Relaxed crystal structures

Mn3Ag (Pm-3m), relaxed in r2SCAN:
{"group": "Pm-3m", "cell": {"a": 3.978}, "sites": [["Mn", "3c", 0, 0.5, 0.5], ["Ag", "1a", 0, 0, 0]]}
